Relaxed structures: Fm-3m KBr(100) on P4/nmm BaHI(001)

1 cell of KBr(100) on 1 of BaHI(001), with [01-1] along [100]; the film is strained by +1.9% and +1.9% in the plane and −0.2% along its normal. The learned potential PET-MAD placed the film on the substrate, for up to three pairs of terminations. DFT then relaxed up to 6 Å on each side of the interface, with the rest of the substrate held and the rest of the film rigid, and the same atoms of each slab alone.

The interface (6 Ba, 6 Br, 6 H, 6 I and 6 K atoms), relaxed in r2SCAN+rVV10:
30
Lattice="4.7147 0 0 0 4.7147 0 0 0 53.76" pbc="T T F"
I 2.357 0 6.793
Ba 0 2.358 8.204
H 2.351 2.355 9.504
H 0 4.714 9.503
Ba 2.353 0.002 10.828
I 0 2.357 12.097
I 2.357 0 14.539
Ba 0 2.357 15.836
H 0 0 17.168
H 2.357 2.357 17.168
Ba 2.357 0 18.5
I 0 2.357 19.797
I 2.357 0 22.239
Ba 4.712 2.355 23.528
H 2.351 2.352 24.845
H 4.712 4.708 24.843
Ba 2.353 4.712 26.18
I 4.709 2.353 27.384
Br 2.337 4.701 30.482
K 4.697 2.345 30.748
K 2.344 0.025 33.867
Br 4.7 2.378 33.929
Br 2.334 0.019 37.163
K 4.691 2.376 37.163
K 2.334 0.019 40.43
Br 4.691 2.376 40.43
Br 2.328 0.018 43.693
K 4.703 2.385 43.705
K 2.335 0.019 46.949
Br 4.691 2.374 46.967

The strained slab of Fm-3m KBr(100) alone (6 Br and 6 K atoms), relaxed in r2SCAN+rVV10:
12
Lattice="4.7147 0 0 0 4.7147 0 0 0 30.24" pbc="T T F"
Br 2.333 0.021 6.948
K 4.691 2.377 6.964
K 2.334 0.019 10.216
Br 4.691 2.377 10.225
Br 2.334 0.019 13.487
K 4.691 2.376 13.487
K 2.334 0.019 16.754
Br 4.691 2.376 16.754
Br 2.328 0.018 20.017
K 4.703 2.385 20.03
K 2.335 0.019 23.273
Br 4.691 2.374 23.292
